Relaxed structures from a DFT study of the etch step (*N)3Si(NH2) + HF(g) + NH3(g) → (*N)3SiF + NH3(g) + NH3(g) (HF replacing NH2, with NH3 as the proton's relay) on amorphous Si3N4 with 4.3 NH2 and 4.3 NH per nm²

They can include metastable forms, forms that only their symmetry keeps from distorting, and reference structures, such as a clean host or a free molecule. Many lattices were held, and may come from another functional. Learned potentials proposed many of the starting structures, and made any amorphous part.

A slab (1 F, 32 H, 47 N and 31 Si atoms), relaxed in r2SCAN+rVV10 with the first 39 atoms held:
111
Lattice="10.7284 0 0 0.5929 10.8538 0 0 0 25" pbc="T T F"
H 2.188 4.547 6
H 5.754 2.33 6.18
H 10.494 4.261 6.169
H 3.997 7.335 6.398
H 6.981 8.052 6.418
H 3.483 2.948 6.589
H 6.258 10.457 6.727
H 5.228 4.859 6.786
Si 1.007 4.577 6.898
H 1.956 8.568 7.009
H 10.335 1.802 7.179
N 3.734 6.919 7.282
Si 5.192 1.868 7.478
N 3.711 2.662 7.536
N 8.811 6.255 7.483
H 2.967 10.382 7.474
N 5.474 0.144 7.553
H 8.732 0.884 7.606
H 11.187 8.916 7.608
N 0.959 6.191 7.706
Si 7.428 7.49 7.714
N 8.138 0.096 7.828
Si 4.791 5.75 7.882
Si 2.231 7.385 7.867
N 10.335 8.554 8.019
N 1.193 3.546 8.275
Si 10.277 6.88 8.401
N 3.258 10.443 8.433
Si 10.619 2.415 8.501
N 6.178 6.616 8.522
Si 6.697 0.455 8.707
N 6.376 2.136 8.839
Si 2.889 3.427 8.774
Si 9.291 9.658 8.783
Si 8.696 4.95 8.914
N 7.897 8.588 8.904
N 9.094 3.269 8.985
N 3.942 4.813 9.137
N 2.371 7.853 9.543
Si 2.268 0.797 9.622
N 0.547 1.148 9.565
Si 3.482 9.26 9.627
Si 7.489 3.034 9.845
N 9.796 5.972 9.782
N 7.275 4.749 9.893
N 3.084 2.27 10.008
N 4.982 8.637 9.974
Si 6.634 8.93 10.025
Si 6.418 6.204 10.218
N 7.105 10.535 10.337
N 9.647 10.534 10.299
Si 3.93 5.076 10.825
N 3.419 10.55 10.811
Si 10.519 0.281 10.892
Si 1.987 7.059 11.101
N 6.967 7.623 11.143
N 4.993 6.284 11.212
N 2.317 5.336 11.309
Si 10.034 5.745 11.437
N 7.762 2.482 11.475
Si 8.43 10.308 11.491
Si 3.667 2.452 11.636
Si 4.768 7.949 11.597
N 0.97 9.689 11.588
N 4.655 3.798 11.651
N 10.521 4.101 11.767
N 0.406 7.033 11.755
N 3.06 7.998 12.133
N 4.741 1.251 12.21
N 10.462 1.365 12.271
Si 9.406 2.791 12.281
N 8.998 8.838 12.306
Si 4.375 10.702 12.264
Si 1.429 4.235 12.36
Si 10.661 8.562 12.39
H 5.016 4.132 12.546
N 8.734 6.031 12.501
Si 6.45 1.743 12.557
N 2.225 2.701 12.59
Si 7.935 7.519 12.559
N 5.219 9.27 12.631
Si 2.15 9.384 12.809
N 7.31 0.298 12.858
Si 1.253 1.401 13.225
H 8.512 5.283 13.16
H 5.931 9.18 13.35
N 2.931 10.847 13.312
H 7.611 0.002 13.773
N 8.983 3.292 13.865
H 3.528 7.122 13.86
N 0.878 8.798 13.851
N 6.277 2.625 14.017
N 1.377 4.89 13.998
H 6.337 3.647 14.059
H 0.633 5.574 14.116
N 7.116 7.712 14.057
F 5.787 5.291 14.201
H 8.187 2.875 14.341
H 4.648 5.879 14.445
H 6.639 6.851 14.35
H 5.421 2.367 14.496
H 9.769 3.407 14.491
H 2.842 5.78 14.531
H 1.197 4.122 14.646
N 3.664 6.432 14.618
H 0.992 8.089 14.562
N 0.759 1.822 14.833
H 7.716 8.051 14.799
H 10.608 1.4 15.109
H 1.456 1.585 15.531
H 3.668 6.904 15.515

A slab (1 F, 32 H, 47 N and 31 Si atoms), relaxed in r2SCAN+rVV10 with the first 39 atoms held:
111
Lattice="10.7284 0 0 0.5929 10.8538 0 0 0 25" pbc="T T F"
H 2.188 4.547 6
H 5.754 2.33 6.18
H 10.494 4.261 6.169
H 3.997 7.335 6.398
H 6.981 8.052 6.418
H 3.483 2.948 6.589
H 6.258 10.457 6.727
H 5.228 4.859 6.786
Si 1.007 4.577 6.898
H 1.956 8.568 7.009
H 10.335 1.802 7.179
N 3.734 6.919 7.282
Si 5.192 1.868 7.478
N 3.711 2.662 7.536
N 8.811 6.255 7.483
H 2.967 10.382 7.474
N 5.474 0.144 7.553
H 8.732 0.884 7.606
H 11.187 8.916 7.608
N 0.959 6.191 7.706
Si 7.428 7.49 7.714
N 8.138 0.096 7.828
Si 4.791 5.75 7.882
Si 2.231 7.385 7.867
N 10.335 8.554 8.019
N 1.193 3.546 8.275
Si 10.277 6.88 8.401
N 3.258 10.443 8.433
Si 10.619 2.415 8.501
N 6.178 6.616 8.522
Si 6.697 0.455 8.707
N 6.376 2.136 8.839
Si 2.889 3.427 8.774
Si 9.291 9.658 8.783
Si 8.696 4.95 8.914
N 7.897 8.588 8.904
N 9.094 3.269 8.985
N 3.942 4.813 9.137
N 2.371 7.853 9.543
Si 2.266 0.797 9.617
N 0.543 1.139 9.561
Si 3.485 9.26 9.628
Si 7.499 3.027 9.84
N 9.796 5.969 9.783
N 7.276 4.741 9.897
N 3.084 2.263 10
N 4.979 8.624 9.995
Si 6.637 8.918 10.038
Si 6.422 6.199 10.215
N 7.099 10.532 10.344
N 9.645 10.521 10.314
Si 3.918 5.092 10.823
N 3.429 10.56 10.807
Si 10.527 0.267 10.895
Si 1.965 7.063 11.104
N 7.028 7.591 11.102
N 5.01 6.282 11.246
N 2.298 5.339 11.286
Si 10.032 5.749 11.44
N 7.801 2.449 11.452
Si 8.423 10.343 11.508
Si 3.656 2.451 11.628
N 4.646 3.792 11.606
Si 4.702 7.943 11.611
N 0.963 9.68 11.606
N 10.516 4.115 11.791
N 11.109 7.052 11.755
N 3.035 7.991 12.14
N 4.734 1.272 12.262
N 10.492 1.354 12.267
Si 9.441 2.768 12.265
Si 4.376 10.703 12.264
Si 1.43 4.247 12.386
Si 10.635 8.574 12.416
N 8.958 8.863 12.37
H 5.028 4.081 12.5
N 8.741 6.038 12.524
Si 7.915 7.513 12.544
Si 6.453 1.78 12.564
N 2.222 2.703 12.578
N 5.257 9.276 12.588
Si 2.14 9.359 12.833
N 7.39 0.39 12.897
Si 1.285 1.396 13.235
H 8.525 5.302 13.188
N 2.936 10.82 13.315
H 5.789 9.119 13.44
H 7.878 10.679 13.729
N 6.268 2.802 13.914
N 9.059 3.249 13.892
N 0.857 8.805 13.873
N 1.324 4.821 14.019
N 7.017 7.636 14.029
H 7.021 3.447 14.119
H 0.93 5.751 14.114
H 5.378 3.174 14.217
H 6.332 6.908 14.212
H 9.845 3.741 14.309
H 8.747 2.518 14.522
H 2.222 4.789 14.508
H 0.979 8.108 14.595
H 7.606 7.723 14.849
N 0.962 1.756 14.898
H 0.723 2.728 15.072
F 4.035 4.291 15.126
H 0.294 1.142 15.349
H 4.348 1.42 15.314
H 3.881 3.28 15.512
H 2.745 1.726 15.634
N 3.718 1.996 15.867
H 3.9 1.812 16.846

A slab (1 F, 26 H, 45 N and 31 Si atoms), relaxed in r2SCAN+rVV10 with the first 39 atoms held:
103
Lattice="10.7284 0 0 0.5929 10.8538 0 0 0 25" pbc="T T F"
H 2.188 4.547 6
H 5.754 2.33 6.18
H 10.494 4.261 6.169
H 3.997 7.335 6.398
H 6.981 8.052 6.418
H 3.483 2.948 6.589
H 6.258 10.457 6.727
H 5.228 4.859 6.786
Si 1.007 4.577 6.898
H 1.956 8.568 7.009
H 10.335 1.802 7.179
N 3.734 6.919 7.282
Si 5.192 1.868 7.478
N 3.711 2.662 7.536
N 8.811 6.255 7.483
H 2.967 10.382 7.474
N 5.474 0.144 7.553
H 8.732 0.884 7.606
H 11.187 8.916 7.608
N 0.959 6.191 7.706
Si 7.428 7.49 7.714
N 8.138 0.096 7.828
Si 4.791 5.75 7.882
Si 2.231 7.385 7.867
N 10.335 8.554 8.019
N 1.193 3.546 8.275
Si 10.277 6.88 8.401
N 3.258 10.443 8.433
Si 10.619 2.415 8.501
N 6.178 6.616 8.522
Si 6.697 0.455 8.707
N 6.376 2.136 8.839
Si 2.889 3.427 8.774
Si 9.291 9.658 8.783
Si 8.696 4.95 8.914
N 7.897 8.588 8.904
N 9.094 3.269 8.985
N 3.942 4.813 9.137
N 2.371 7.853 9.543
Si 2.261 0.793 9.617
N 0.539 1.14 9.562
Si 3.487 9.26 9.629
Si 7.495 3.03 9.838
N 9.802 5.959 9.784
N 7.274 4.741 9.891
N 3.072 2.262 9.999
N 4.981 8.625 9.996
Si 6.639 8.919 10.04
Si 6.427 6.202 10.217
N 7.102 10.532 10.344
N 9.645 10.524 10.314
Si 3.929 5.096 10.823
N 3.43 10.559 10.805
Si 10.524 0.271 10.899
Si 1.963 7.074 11.105
N 7.039 7.592 11.099
N 5.015 6.286 11.25
N 2.306 5.346 11.288
Si 10.031 5.755 11.447
N 7.786 2.46 11.459
Si 8.426 10.338 11.51
Si 3.66 2.451 11.618
N 4.646 3.789 11.588
Si 4.7 7.948 11.614
N 0.963 9.691 11.615
N 11.105 7.061 11.737
N 10.518 4.118 11.825
N 3.035 7.998 12.14
N 4.738 1.269 12.244
N 10.486 1.363 12.268
Si 9.426 2.77 12.284
Si 1.442 4.244 12.34
Si 4.373 10.705 12.264
Si 10.641 8.575 12.421
N 8.962 8.865 12.373
Si 6.448 1.774 12.542
H 5.108 4.009 12.467
N 8.719 6.022 12.508
Si 7.921 7.513 12.544
N 2.231 2.717 12.585
N 5.261 9.279 12.587
Si 2.139 9.366 12.843
N 7.384 0.389 12.898
Si 1.273 1.411 13.234
H 8.607 5.336 13.248
N 2.937 10.837 13.31
H 5.771 9.119 13.451
H 7.857 10.671 13.723
N 6.192 2.879 13.823
F 1.409 4.935 13.795
N 9.007 3.207 13.915
N 0.867 8.781 13.876
N 7.042 7.648 14.037
H 6.939 3.454 14.187
H 6.407 6.89 14.263
H 8.581 2.435 14.421
H 5.408 2.756 14.444
H 9.871 3.41 14.417
H 1.005 8.02 14.531
N 0.782 1.869 14.819
H 7.636 7.815 14.841
H 0.156 1.209 15.268
H 1.553 2.058 15.448

A slab (1 F, 26 H, 45 N and 31 Si atoms), relaxed in r2SCAN+rVV10 with the first 39 atoms held:
103
Lattice="10.7284 0 0 0.5929 10.8538 0 0 0 25" pbc="T T F"
H 2.188 4.547 6
H 5.754 2.33 6.18
H 10.494 4.261 6.169
H 3.997 7.335 6.398
H 6.981 8.052 6.418
H 3.483 2.948 6.589
H 6.258 10.457 6.727
H 5.228 4.859 6.786
Si 1.007 4.577 6.898
H 1.956 8.568 7.009
H 10.335 1.802 7.179
N 3.734 6.919 7.282
Si 5.192 1.868 7.478
N 3.711 2.662 7.536
N 8.811 6.255 7.483
H 2.967 10.382 7.474
N 5.474 0.144 7.553
H 8.732 0.884 7.606
H 11.187 8.916 7.608
N 0.959 6.191 7.706
Si 7.428 7.49 7.714
N 8.138 0.096 7.828
Si 4.791 5.75 7.882
Si 2.231 7.385 7.867
N 10.335 8.554 8.019
N 1.193 3.546 8.275
Si 10.277 6.88 8.401
N 3.258 10.443 8.433
Si 10.619 2.415 8.501
N 6.178 6.616 8.522
Si 6.697 0.455 8.707
N 6.376 2.136 8.839
Si 2.889 3.427 8.774
Si 9.291 9.658 8.783
Si 8.696 4.95 8.914
N 7.897 8.588 8.904
N 9.094 3.269 8.985
N 3.942 4.813 9.137
N 2.371 7.853 9.543
Si 2.261 0.793 9.617
N 0.54 1.139 9.561
Si 3.487 9.26 9.629
Si 7.495 3.03 9.837
N 9.801 5.959 9.784
N 7.273 4.741 9.891
N 3.072 2.262 10
N 4.982 8.625 9.996
Si 6.64 8.918 10.04
Si 6.427 6.202 10.217
N 7.102 10.532 10.344
N 9.644 10.523 10.314
Si 3.929 5.096 10.823
N 3.431 10.559 10.805
Si 10.524 0.272 10.897
Si 1.963 7.074 11.106
N 7.04 7.592 11.1
N 5.015 6.286 11.249
N 2.306 5.346 11.288
Si 10.031 5.756 11.447
N 7.786 2.459 11.457
Si 8.425 10.339 11.511
Si 3.657 2.451 11.62
N 4.642 3.789 11.59
Si 4.701 7.947 11.614
N 0.965 9.692 11.615
N 11.105 7.063 11.737
N 10.518 4.119 11.823
N 3.036 7.998 12.139
N 4.736 1.27 12.247
N 10.483 1.363 12.265
Si 9.425 2.772 12.281
Si 1.442 4.243 12.339
Si 4.375 10.705 12.264
Si 10.642 8.576 12.421
N 8.962 8.866 12.374
Si 6.447 1.776 12.542
H 5.106 4.008 12.469
N 8.72 6.022 12.508
Si 7.922 7.513 12.545
N 2.227 2.715 12.586
N 5.263 9.279 12.586
Si 2.141 9.367 12.842
N 7.381 0.39 12.898
Si 1.269 1.407 13.233
H 8.615 5.339 13.253
N 2.939 10.836 13.31
H 5.768 9.117 13.453
H 7.854 10.673 13.724
N 6.196 2.884 13.82
F 1.406 4.934 13.795
N 9.009 3.209 13.912
N 0.868 8.783 13.876
N 7.043 7.646 14.038
H 6.94 3.469 14.174
H 6.418 6.881 14.268
H 8.572 2.443 14.417
H 5.417 2.762 14.448
H 9.873 3.404 14.418
H 1.004 8.024 14.532
N 0.768 1.847 14.82
H 7.635 7.825 14.841
H 0.111 1.195 15.234
H 1.533 1.983 15.47
